Relaxed structures from a DFT study of B at the Σ11 (113)[1-10] symmetric tilt grain boundary in fcc Cu

They can include metastable forms and reference structures, such as a clean host or a free molecule. Learned potentials proposed many of the starting structures, and made any amorphous part.

A bicrystal and its third vector (BCu176), relaxed in r2SCAN:
177
Lattice="5.0567 -8.3857 0.0001 5.0567 8.3857 0 0.0002 -0.0001 24.0482" pbc="T T T"
Cu 5.704 -6.261 0
Cu 1.911 -2.07 0
Cu 4.438 -2.068 0
Cu 6.968 -2.069 0
Cu 3.174 2.124 0
Cu 5.703 2.121 0
Cu 8.233 2.121 0
Cu 4.44 6.318 0
Cu 3.177 -3.989 1.195
Cu 5.704 -3.989 1.196
Cu 1.911 0.205 1.197
Cu 4.438 0.205 1.196
Cu 6.968 0.203 1.196
Cu 9.498 0.205 1.196
Cu 3.175 4.397 1.195
Cu 5.703 4.397 1.195
Cu 4.441 -5.906 2.206
Cu 3.175 -1.714 2.206
Cu 5.702 -1.713 2.202
Cu 8.234 -1.713 2.202
Cu 1.911 2.48 2.207
Cu 4.438 2.48 2.206
Cu 6.968 2.478 2.203
Cu 5.704 6.672 2.206
Cu 4.441 -3.619 3.329
Cu 6.967 -3.617 3.327
Cu 0.647 0.575 3.331
Cu 3.174 0.575 3.331
Cu 5.701 0.575 3.329
Cu 8.234 0.575 3.329
Cu 4.437 4.767 3.329
Cu 6.967 4.766 3.327
Cu 5.705 -5.531 4.379
Cu 1.91 -1.337 4.375
Cu 4.439 -1.338 4.375
Cu 6.967 -1.339 4.368
Cu 3.172 2.854 4.379
Cu 5.7 2.854 4.374
Cu 8.233 2.854 4.374
Cu 4.438 7.047 4.375
Cu 3.175 -3.24 5.47
Cu 5.705 -3.242 5.475
Cu 1.91 0.954 5.482
Cu 4.434 0.955 5.478
Cu 6.966 0.953 5.469
Cu 9.499 0.955 5.478
Cu 3.171 5.144 5.475
Cu 5.7 5.146 5.47
Cu 4.441 -5.15 6.535
Cu 6.966 -5.15 6.543
Cu 0.644 -0.955 6.531
Cu 3.174 -0.955 6.531
Cu 5.705 -0.958 6.522
Cu 8.226 -0.958 6.522
Cu 4.433 3.236 6.535
Cu 6.966 3.236 6.526
Cu 1.908 -2.861 7.62
Cu 4.441 -2.863 7.626
Cu 6.965 -2.857 7.638
Cu 5.701 1.336 7.623
Cu 8.229 1.336 7.623
Cu 4.433 5.523 7.626
Cu 5.708 -7.049 7.651
Cu 3.166 1.337 7.651
Cu 3.171 -4.77 8.673
Cu 5.705 -4.777 8.696
Cu 1.908 -0.587 8.675
Cu 4.45 -0.58 8.664
Cu 6.965 -0.572 8.671
Cu 9.48 -0.581 8.664
Cu 3.168 3.609 8.696
Cu 5.702 3.615 8.673
Cu 4.412 -6.669 9.795
Cu 3.171 -2.494 9.788
Cu 5.695 -2.473 9.806
Cu 8.233 -2.473 9.805
Cu 4.46 1.717 9.795
Cu 6.964 1.716 9.802
Cu 5.7 5.891 9.788
Cu 1.908 1.689 9.876
Cu 4.418 -4.386 10.818
Cu 6.964 -4.362 10.823
Cu 0.57 -0.253 10.792
Cu 3.245 -0.253 10.792
Cu 5.723 -0.206 10.822
Cu 8.206 -0.206 10.821
Cu 4.454 3.999 10.818
Cu 6.964 3.993 10.821
Cu 5.624 -6.221 12.024
Cu 4.455 -2.15 12.024
Cu 1.907 -2.13 12.025
Cu 6.964 -2.115 12.024
B 1.907 0.658 12.025
Cu 5.721 2.073 12.025
Cu 8.206 2.072 12.024
Cu 3.246 2.165 12.025
Cu 4.416 6.235 12.024
Cu 4.417 -4.387 13.231
Cu 6.963 -4.362 13.226
Cu 5.721 -0.206 13.228
Cu 8.205 -0.206 13.227
Cu 4.453 3.999 13.231
Cu 6.963 3.993 13.228
Cu 0.569 -0.253 13.257
Cu 3.245 -0.253 13.257
Cu 5.694 -2.473 14.243
Cu 8.232 -2.473 14.243
Cu 1.907 1.689 14.173
Cu 6.964 1.717 14.247
Cu 4.411 -6.669 14.254
Cu 3.171 -2.494 14.261
Cu 4.459 1.717 14.254
Cu 5.7 5.891 14.261
Cu 3.17 -4.771 15.376
Cu 5.704 -4.776 15.353
Cu 1.907 -0.587 15.374
Cu 4.449 -0.581 15.385
Cu 6.964 -0.572 15.378
Cu 9.479 -0.581 15.385
Cu 3.167 3.609 15.353
Cu 5.701 3.615 15.376
Cu 5.707 -7.049 16.398
Cu 1.908 -2.861 16.429
Cu 4.44 -2.863 16.423
Cu 6.964 -2.857 16.411
Cu 3.165 1.337 16.398
Cu 5.701 1.336 16.426
Cu 8.228 1.336 16.426
Cu 4.432 5.523 16.423
Cu 4.44 -5.15 17.514
Cu 6.965 -5.15 17.507
Cu 0.643 -0.955 17.518
Cu 3.173 -0.955 17.518
Cu 5.704 -0.958 17.527
Cu 8.226 -0.958 17.527
Cu 4.433 3.236 17.514
Cu 6.965 3.236 17.523
Cu 3.175 -3.24 18.579
Cu 5.704 -3.242 18.574
Cu 1.909 0.954 18.567
Cu 4.433 0.955 18.571
Cu 6.966 0.953 18.58
Cu 9.498 0.955 18.571
Cu 3.17 5.144 18.574
Cu 5.7 5.146 18.579
Cu 5.704 -5.531 19.67
Cu 1.909 -1.337 19.674
Cu 4.438 -1.338 19.674
Cu 6.966 -1.339 19.681
Cu 3.172 2.855 19.67
Cu 5.7 2.854 19.675
Cu 8.233 2.854 19.675
Cu 4.437 7.047 19.674
Cu 4.44 -3.619 20.72
Cu 6.967 -3.617 20.722
Cu 0.646 0.575 20.718
Cu 3.174 0.575 20.718
Cu 5.701 0.575 20.72
Cu 8.233 0.575 20.72
Cu 4.437 4.767 20.72
Cu 6.967 4.766 20.722
Cu 4.441 -5.906 21.843
Cu 3.175 -1.714 21.843
Cu 5.701 -1.713 21.847
Cu 8.233 -1.713 21.847
Cu 1.911 2.48 21.842
Cu 4.437 2.48 21.843
Cu 6.967 2.478 21.846
Cu 5.704 6.672 21.843
Cu 3.176 -3.989 22.854
Cu 5.704 -3.989 22.853
Cu 1.911 0.205 22.852
Cu 4.437 0.205 22.853
Cu 6.968 0.203 22.853
Cu 9.498 0.205 22.853
Cu 3.175 4.397 22.853
Cu 5.702 4.397 22.853

A bicrystal and its third vector (BCu66), relaxed in r2SCAN:
67
Lattice="3.7926 -4.1928 -0.0001 3.7926 4.1928 0 -0.0004 0.0001 24.1581" pbc="T T T"
Cu 1.901 -2.071 0.001
Cu 4.429 -2.07 0.001
Cu 3.164 2.123 0.001
Cu 1.9 0.204 1.197
Cu 4.429 0.204 1.198
Cu 6.956 0.204 1.198
Cu 3.163 -1.716 2.208
Cu 5.693 -1.716 2.211
Cu 4.43 2.477 2.208
Cu 0.637 0.572 3.336
Cu 3.164 0.572 3.336
Cu 5.693 0.572 3.339
Cu 1.9 -1.338 4.388
Cu 4.427 -1.342 4.385
Cu 3.166 2.851 4.385
Cu 3.168 -3.242 5.489
Cu 1.9 0.952 5.49
Cu 4.425 0.951 5.489
Cu 3.166 -0.956 6.55
Cu 5.693 -0.961 6.539
Cu 4.427 3.237 6.55
Cu 5.693 1.335 7.636
Cu 4.434 -2.858 7.661
Cu 3.158 1.334 7.661
Cu 1.9 -0.568 8.695
Cu 4.444 -0.585 8.695
Cu 6.942 -0.585 8.695
Cu 3.151 -2.473 9.806
Cu 4.442 1.72 9.806
Cu 1.9 1.716 9.902
Cu 0.572 -0.222 10.817
Cu 3.228 -0.222 10.817
Cu 5.693 -0.159 10.868
Cu 1.9 -2.064 12.08
Cu 4.374 -2.051 12.08
B 1.9 0.622 12.08
Cu 3.219 2.141 12.08
Cu 0.572 -0.222 13.342
Cu 3.228 -0.222 13.342
Cu 5.693 -0.159 13.291
Cu 1.9 1.717 14.258
Cu 3.151 -2.473 14.353
Cu 4.442 1.72 14.353
Cu 1.9 -0.568 15.464
Cu 4.444 -0.585 15.464
Cu 6.942 -0.584 15.464
Cu 4.434 -2.858 16.498
Cu 3.159 1.335 16.498
Cu 5.693 1.335 16.524
Cu 3.166 -0.956 17.61
Cu 5.693 -0.96 17.62
Cu 4.427 3.237 17.61
Cu 3.168 -3.242 18.671
Cu 1.9 0.953 18.669
Cu 4.425 0.951 18.671
Cu 1.9 -1.338 19.771
Cu 4.427 -1.341 19.775
Cu 3.166 2.852 19.775
Cu 0.637 0.572 20.824
Cu 3.164 0.572 20.824
Cu 5.693 0.572 20.82
Cu 5.693 -1.716 21.948
Cu 3.163 -1.716 21.951
Cu 4.43 2.477 21.951
Cu 1.9 0.204 22.963
Cu 4.43 0.204 22.961
Cu 6.956 0.204 22.961

A bicrystal and its third vector (BCu44), relaxed in r2SCAN:
45
Lattice="5.0567 0 -0.0002 -1.2642 4.1928 -0.0001 -0.001 -0.0006 24.1678" pbc="T T T"
Cu 0.636 2.109 0.001
Cu 3.168 2.109 0
Cu 1.9 0.19 1.197
Cu 4.431 0.19 1.197
Cu -0.628 2.466 2.208
Cu 1.903 2.465 2.204
Cu 0.637 0.564 3.333
Cu 3.166 0.564 3.33
Cu 0.637 2.847 4.375
Cu 3.165 2.847 4.379
Cu 4.429 0.948 5.484
Cu 1.9 0.95 5.478
Cu -0.626 3.233 6.533
Cu 1.897 3.236 6.53
Cu 0.643 1.335 7.646
Cu 3.157 1.339 7.638
Cu 0.643 3.612 8.681
Cu 3.156 3.615 8.669
Cu 4.426 1.744 9.79
Cu 1.905 1.704 9.869
Cu -0.69 4.002 10.805
Cu 1.947 3.99 10.81
B 1.876 0.65 12.085
Cu 3.23 2.136 12.084
Cu 0.616 2.238 12.084
Cu -0.69 4 13.364
Cu 1.947 3.988 13.358
Cu 1.905 1.702 14.299
Cu 4.426 1.743 14.378
Cu 0.643 3.611 15.488
Cu 3.156 3.614 15.5
Cu 0.643 1.334 16.523
Cu 3.157 1.338 16.531
Cu -0.626 3.232 17.636
Cu 1.897 3.235 17.639
Cu 1.9 0.949 18.691
Cu 4.429 0.947 18.685
Cu 0.637 2.845 19.794
Cu 3.165 2.846 19.79
Cu 0.637 0.563 20.836
Cu 3.166 0.563 20.839
Cu -0.628 2.465 21.961
Cu 1.902 2.464 21.965
Cu 1.9 0.189 22.972
Cu 4.431 0.189 22.972
